Relaxed structures: 4H SiC(0001)A on R3m MoS2(0001)

4 cells of SiC(0001)A on 4 of MoS2(0001), with [2-1-10] along [1-210]; the film is strained by +3.4% and +3.4% in the plane and −0.7% along its normal. The learned potential PET-MAD placed the film on the substrate, for up to three pairs of terminations. DFT then relaxed up to 6 Å on each side of the interface, with the rest of the substrate held and the rest of the film rigid, and the same atoms of each slab alone.

The strained slab of 4H SiC(0001)A alone (40 C and 40 Si atoms), relaxed in r2SCAN+rVV10:
80
Lattice="6.3551 0 0 -3.1776 5.5037 0 0 0 38.4" pbc="T T F"
Si 1.649 0.863 7.141
Si 4.712 0.861 7.143
Si 0.005 3.714 7.143
C 0.003 1.812 7.395
C 3.181 1.752 7.379
C -1.533 4.595 7.379
C 1.54 4.594 7.382
Si 3.181 1.829 9.264
Si -1.599 4.556 9.264
Si 1.608 4.556 9.263
Si 0.004 1.812 9.367
C 1.593 2.73 9.897
C 4.769 2.73 9.897
C 0.005 5.481 9.928
C 3.182 5.481 9.898
Si 1.598 2.733 11.81
Si 4.765 2.733 11.81
Si 0.004 5.482 11.797
Si 3.182 5.476 11.811
C 0.004 1.813 12.417
C 3.182 1.813 12.417
C -1.584 4.564 12.417
C 1.593 4.564 12.417
Si 0.002 1.811 14.307
Si 3.18 1.811 14.307
Si -1.586 4.563 14.307
Si 1.591 4.563 14.307
C 1.591 0.894 14.907
C 4.769 0.894 14.907
C 0.003 3.646 14.907
C 3.18 3.646 14.907
Si 1.592 0.892 16.804
Si 4.769 0.892 16.804
Si 0.003 3.644 16.804
Si 3.181 3.644 16.804
C 0.003 1.809 17.414
C 3.181 1.809 17.414
C -1.585 4.561 17.414
C 1.592 4.561 17.414
Si 0.004 1.811 19.305
Si 3.181 1.811 19.305
Si -1.585 4.562 19.305
Si 1.593 4.562 19.305
C 1.593 2.728 19.903
C 4.77 2.728 19.903
C 0.004 5.48 19.903
C 3.182 5.48 19.903
Si 1.593 2.73 21.8
Si 4.771 2.73 21.8
Si 0.004 5.482 21.8
Si 3.182 5.482 21.8
C 0.004 1.813 22.41
C 3.182 1.813 22.41
C -1.584 4.564 22.41
C 1.593 4.564 22.41
Si 0.002 1.811 24.301
Si 3.18 1.811 24.301
Si -1.586 4.563 24.301
Si 1.591 4.563 24.301
C 1.591 0.894 24.901
C 4.769 0.894 24.901
C 0.003 3.646 24.901
C 3.18 3.646 24.901
Si 1.616 0.877 26.796
Si 4.74 0.876 26.796
Si 3.179 3.644 26.841
Si 0.001 3.676 26.796
C -0.001 1.81 27.228
C 3.178 1.815 27.449
C -1.593 4.559 27.449
C 1.595 4.559 27.45
Si 0.003 1.816 29.021
Si 3.176 1.792 29.468
Si -1.572 4.574 29.468
Si 1.571 4.574 29.468
C -0.001 5.481 29.777
C 0 0.105 29.894
C -1.482 2.666 29.89
C 1.48 2.666 29.893
Si -0.005 1.795 31.243

The interface (40 C, 16 Mo, 32 S and 40 Si atoms), relaxed in r2SCAN+rVV10:
128
Lattice="6.3551 0 0 -3.1776 5.5037 0 0 0 60.48" pbc="T T F"
S 1.587 0.926 6.596
S 4.764 0.926 6.596
S -0.002 3.678 6.596
S 3.175 3.678 6.596
Mo -0.002 0.008 8.15
Mo 3.175 0.008 8.15
Mo -1.591 2.76 8.15
Mo 1.586 2.76 8.15
S 1.587 0.927 9.704
S 4.764 0.927 9.704
S -0.002 3.679 9.704
S 3.176 3.679 9.704
S 0 0 12.739
S 3.178 0 12.739
S -1.589 2.752 12.739
S 1.589 2.752 12.739
Mo 0 1.835 14.293
Mo 3.178 1.835 14.293
Mo -1.589 4.586 14.293
Mo 1.589 4.586 14.293
S 0 0 15.848
S 3.178 0 15.848
S -1.589 2.752 15.848
S 1.589 2.752 15.848
S 0 1.835 18.941
S 3.178 1.835 18.941
S -1.589 4.586 18.941
S 1.589 4.586 18.941
Mo 1.589 0.917 20.496
Mo 4.766 0.917 20.496
Mo 0 3.669 20.496
Mo 3.178 3.669 20.496
S 0 1.835 22.051
S 3.178 1.835 22.051
S -1.589 4.586 22.051
S 1.589 4.586 22.051
S -0.003 0.008 25.1
S 3.173 0.018 25.054
S 1.592 2.756 25.057
S 4.754 2.756 25.054
Mo 3.175 1.842 26.609
Mo -0.007 1.897 26.626
Mo -1.543 4.566 26.626
Mo 1.537 4.571 26.626
S -0.003 0.008 28.055
S -1.576 2.771 28.23
S 1.567 2.771 28.226
S -0.004 5.492 28.23
C -0.006 0.011 29.748
Si 1.434 0.844 30.949
Si 4.908 0.844 30.949
Si 3.17 3.852 30.949
Si -0.007 3.682 30.98
C 3.171 1.846 31.294
C -0.006 1.878 31.656
C -1.57 4.583 31.658
C 1.555 4.583 31.657
Si 3.171 1.847 33.406
Si -0.007 1.859 33.513
Si -1.586 4.593 33.514
Si 1.572 4.593 33.514
C -0.007 0.013 34.097
C 3.171 0.027 34.08
C 1.594 2.757 34.08
C 4.747 2.757 34.08
Si 3.17 0.013 35.987
Si 6.347 0.013 35.987
Si 1.581 2.764 35.987
Si 4.758 2.764 35.987
C -0.008 1.847 36.597
C 3.17 1.847 36.597
C -1.597 4.599 36.597
C 1.581 4.599 36.597
Si -0.01 1.846 38.488
Si 3.168 1.846 38.488
Si -1.598 4.597 38.488
Si 1.579 4.597 38.488
C 1.579 0.928 39.087
C 4.757 0.928 39.087
C -0.01 3.68 39.087
C 3.168 3.68 39.087
Si 1.58 0.926 40.984
Si 4.757 0.926 40.984
Si -0.009 3.678 40.984
Si 3.169 3.678 40.984
C -0.009 1.843 41.594
C 3.169 1.843 41.594
C -1.598 4.595 41.594
C 1.58 4.595 41.594
Si -0.008 1.845 43.485
Si 3.169 1.845 43.485
Si -1.597 4.597 43.485
Si 1.58 4.597 43.485
C 3.17 0.01 44.084
C 6.347 0.01 44.084
C 1.581 2.762 44.084
C 4.758 2.762 44.084
Si 3.17 0.013 45.98
Si 6.347 0.013 45.98
Si 1.581 2.764 45.98
Si 4.758 2.764 45.98
C -0.008 1.847 46.59
C 3.17 1.847 46.59
C -1.597 4.599 46.59
C 1.581 4.599 46.59
Si -0.01 1.846 48.481
Si 3.168 1.846 48.481
Si -1.598 4.597 48.481
Si 1.579 4.597 48.481
C 1.579 0.928 49.081
C 4.757 0.928 49.081
C -0.01 3.68 49.081
C 3.168 3.68 49.081
Si 1.589 0.934 50.981
Si 4.745 0.934 50.981
Si -0.01 3.679 50.968
Si 3.167 3.667 50.982
C -0.011 1.817 51.574
C 3.166 1.844 51.563
C -1.624 4.611 51.574
C 1.602 4.612 51.575
Si 3.163 1.848 53.527
Si -0.017 2.132 53.46
Si -1.343 4.449 53.454
Si 1.322 4.455 53.458
C 3.163 0.047 53.94
C 1.603 2.747 53.933
C 4.721 2.746 53.937

The strained slab of 4H SiC(0001)A alone (40 C and 40 Si atoms), relaxed in r2SCAN+rVV10:
80
Lattice="6.3551 0 0 -3.1776 5.5037 0 0 0 38.4" pbc="T T F"
C 6.343 0.016 7.17
Si 1.386 0.825 8.2
Si 4.943 0.823 8.201
Si 3.164 3.904 8.2
C 3.164 1.851 8.559
Si -0.014 3.685 8.754
C -0.014 1.892 8.99
C -1.567 4.582 8.991
C 1.539 4.582 8.99
Si 3.164 1.851 10.675
Si -0.014 1.855 10.856
Si -1.6 4.601 10.857
Si 1.57 4.6 10.856
C 3.163 0.035 11.41
C 6.339 0.017 11.426
C 1.591 2.758 11.409
C 4.736 2.759 11.41
Si 3.164 0.017 13.317
Si 6.341 0.017 13.317
Si 1.575 2.769 13.317
Si 4.753 2.769 13.317
C -0.014 1.851 13.927
C 3.164 1.851 13.927
C -1.602 4.603 13.927
C 1.575 4.603 13.927
Si -0.016 1.85 15.818
Si 3.162 1.85 15.818
Si -1.604 4.602 15.818
Si 1.573 4.602 15.818
C 1.573 0.932 16.417
C 4.751 0.932 16.417
C -0.015 3.684 16.417
C 3.162 3.684 16.417
Si 1.574 0.93 18.314
Si 4.751 0.93 18.314
Si -0.015 3.682 18.314
Si 3.163 3.682 18.314
C -0.015 1.848 18.924
C 3.163 1.848 18.924
C -1.604 4.599 18.924
C 1.574 4.599 18.924
Si -0.014 1.849 20.815
Si 3.163 1.849 20.815
Si -1.603 4.601 20.815
Si 1.574 4.601 20.815
C 3.164 0.014 21.414
C 6.341 0.014 21.414
C 1.575 2.766 21.414
C 4.752 2.766 21.414
Si 3.164 0.017 23.311
Si 6.341 0.017 23.311
Si 1.575 2.769 23.311
Si 4.753 2.769 23.311
C -0.014 1.851 23.92
C 3.164 1.851 23.92
C -1.602 4.603 23.92
C 1.575 4.603 23.92
Si -0.016 1.85 25.811
Si 3.162 1.85 25.811
Si -1.604 4.602 25.811
Si 1.573 4.602 25.811
C 1.573 0.932 26.411
C 4.751 0.932 26.411
C -0.015 3.684 26.411
C 3.162 3.684 26.411
Si 1.583 0.938 28.311
Si 4.739 0.938 28.311
Si -0.016 3.684 28.298
Si 3.161 3.671 28.312
C -0.017 1.821 28.904
C 3.161 1.849 28.893
C -1.63 4.615 28.904
C 1.596 4.616 28.905
Si -0.023 2.136 30.79
Si -1.348 4.453 30.784
Si 1.316 4.459 30.788
Si 3.157 1.852 30.857
C 3.157 0.051 31.27
C 1.597 2.752 31.263
C 4.715 2.75 31.267

The interface (40 C, 16 Mo, 32 S and 40 Si atoms), relaxed in r2SCAN+rVV10:
128
Lattice="6.3551 0 0 -3.1776 5.5037 0 0 0 60.48" pbc="T T F"
S 1.587 0.926 6.599
S 4.764 0.926 6.599
S -0.002 3.678 6.599
S 3.175 3.678 6.599
Mo -0.002 0.008 8.154
Mo 3.175 0.008 8.154
Mo -1.591 2.76 8.154
Mo 1.586 2.76 8.154
S 1.587 0.927 9.708
S 4.764 0.927 9.708
S -0.002 3.679 9.708
S 3.176 3.679 9.708
S 0 0 12.743
S 3.178 0 12.743
S -1.589 2.752 12.743
S 1.589 2.752 12.743
Mo 0 1.835 14.297
Mo 3.178 1.835 14.297
Mo -1.589 4.586 14.297
Mo 1.589 4.586 14.297
S 0 0 15.852
S 3.178 0 15.852
S -1.589 2.752 15.852
S 1.589 2.752 15.852
S 0 1.835 18.945
S 3.178 1.835 18.945
S -1.589 4.586 18.945
S 1.589 4.586 18.945
Mo 1.589 0.917 20.5
Mo 4.766 0.917 20.5
Mo 0 3.669 20.5
Mo 3.178 3.669 20.5
S 0 1.835 22.055
S 3.178 1.835 22.055
S -1.589 4.586 22.055
S 1.589 4.586 22.055
S 1.579 2.741 25.057
S 4.748 2.742 25.055
S -0.014 5.501 25.055
S 3.164 5.495 25.101
Mo 3.164 1.826 26.602
Mo -0.015 1.877 26.628
Mo -1.558 4.552 26.628
Mo 1.531 4.554 26.627
S 3.163 5.495 28.061
S -1.584 2.755 28.228
S 1.556 2.754 28.226
S -0.014 5.474 28.227
C 3.159 5.495 29.751
Si -0.021 3.659 30.944
Si 1.419 0.822 30.961
Si 4.894 0.822 30.96
Si 3.156 3.832 30.96
C 3.156 1.825 31.289
C -0.021 1.861 31.655
C -1.579 4.558 31.656
C 1.536 4.559 31.654
Si 3.156 1.825 33.423
Si -0.022 1.844 33.522
Si -1.594 4.567 33.521
Si 1.55 4.568 33.521
C 1.575 0.913 34.088
C 4.735 0.913 34.088
C 3.156 3.65 34.088
C -0.022 3.66 34.145
Si 1.567 0.908 36.001
Si 4.745 0.908 36.001
Si -0.022 3.66 36.001
Si 3.156 3.66 36.001
C 1.567 2.743 36.6
C 4.745 2.743 36.6
C -0.022 5.494 36.6
C 3.156 5.494 36.6
Si 1.567 2.741 38.497
Si 4.745 2.741 38.497
Si -0.021 5.492 38.497
Si 3.156 5.492 38.497
C 1.568 0.906 39.107
C 4.745 0.906 39.107
C -0.021 3.658 39.107
C 3.156 3.658 39.107
Si 1.568 0.907 40.998
Si 4.746 0.907 40.998
Si -0.021 3.659 40.998
Si 3.157 3.659 40.998
C -0.02 1.825 41.597
C 3.157 1.825 41.597
C -1.609 4.576 41.597
C 1.568 4.576 41.597
Si -0.02 1.827 43.493
Si 3.157 1.827 43.493
Si -1.609 4.579 43.493
Si 1.569 4.579 43.493
C 1.569 0.91 44.103
C 4.747 0.91 44.103
C -0.02 3.661 44.103
C 3.158 3.661 44.103
Si 1.567 0.908 45.994
Si 4.745 0.908 45.994
Si -0.022 3.66 45.994
Si 3.156 3.66 45.994
C 1.567 2.743 46.594
C 4.745 2.743 46.594
C -0.022 5.494 46.594
C 3.156 5.494 46.594
Si 1.567 2.741 48.491
Si 4.745 2.741 48.491
Si -0.021 5.492 48.491
Si 3.156 5.492 48.491
C 1.568 0.906 49.101
C 4.745 0.906 49.101
C -0.021 3.658 49.101
C 3.156 3.658 49.101
Si 1.566 0.906 51
Si 4.744 0.883 50.996
Si -0.003 3.67 50.998
Si 3.135 3.669 50.996
C -0.006 1.814 51.574
C 3.138 1.813 51.575
C -1.613 4.594 51.574
C 1.566 4.575 51.556
Si -0.256 1.957 53.467
Si 3.387 1.961 53.466
Si -1.615 4.297 53.463
Si 1.562 4.575 53.52
C 4.743 0.876 53.936
C 0.002 3.672 53.941
C 3.125 3.674 53.942

The strained slab of 4H SiC(0001)A alone (40 C and 40 Si atoms), relaxed in r2SCAN+rVV10:
80
Lattice="6.3551 0 0 -3.1776 5.5037 0 0 0 38.4" pbc="T T F"
C 3.149 5.489 7.149
Si 1.356 0.785 8.182
Si 4.943 0.785 8.182
Si 3.149 3.891 8.181
C 3.149 1.821 8.555
Si -0.028 3.655 8.808
C -0.028 1.862 8.993
C -1.581 4.552 8.993
C 1.525 4.553 8.994
Si 3.148 1.82 10.665
Si -0.029 1.806 10.866
Si -1.631 4.579 10.866
Si 1.573 4.58 10.866
C 1.572 0.909 11.421
C 4.726 0.911 11.421
C 3.148 3.641 11.421
C -0.029 3.655 11.469
Si 1.56 0.903 13.331
Si 4.737 0.903 13.331
Si -0.029 3.655 13.331
Si 3.149 3.655 13.331
C 1.56 2.738 13.93
C 4.737 2.738 13.93
C -0.029 5.489 13.93
C 3.149 5.489 13.93
Si 1.56 2.736 15.827
Si 4.738 2.736 15.827
Si -0.028 5.488 15.827
Si 3.149 5.488 15.827
C 1.56 0.901 16.437
C 4.738 0.901 16.437
C -0.028 3.653 16.437
C 3.149 3.653 16.437
Si 1.561 0.903 18.328
Si 4.739 0.903 18.328
Si -0.028 3.655 18.328
Si 3.15 3.655 18.328
C -0.027 1.82 18.927
C 3.15 1.82 18.927
C -1.616 4.572 18.927
C 1.561 4.572 18.927
Si -0.027 1.822 20.823
Si 3.15 1.822 20.823
Si -1.616 4.574 20.823
Si 1.561 4.574 20.823
C 1.562 0.905 21.433
C 4.739 0.905 21.433
C -0.027 3.657 21.433
C 3.151 3.657 21.433
Si 1.56 0.903 23.324
Si 4.737 0.903 23.324
Si -0.029 3.655 23.324
Si 3.149 3.655 23.324
C 1.56 2.738 23.924
C 4.737 2.738 23.924
C -0.029 5.489 23.924
C 3.149 5.489 23.924
Si 1.56 2.736 25.82
Si 4.738 2.736 25.82
Si -0.028 5.488 25.82
Si 3.149 5.488 25.82
C 1.56 0.901 26.43
C 4.738 0.901 26.43
C -0.028 3.653 26.43
C 3.149 3.653 26.43
Si 1.559 0.901 28.329
Si 4.736 0.878 28.326
Si -0.011 3.665 28.327
Si 3.127 3.664 28.326
C -0.014 1.809 28.904
C 3.131 1.808 28.905
C -1.62 4.589 28.904
C 1.559 4.571 28.886
Si -0.263 1.953 30.797
Si 3.38 1.957 30.796
Si -1.622 4.292 30.793
Si 1.555 4.571 30.85
C 4.735 0.871 31.265
C -0.005 3.667 31.271
C 3.118 3.669 31.272
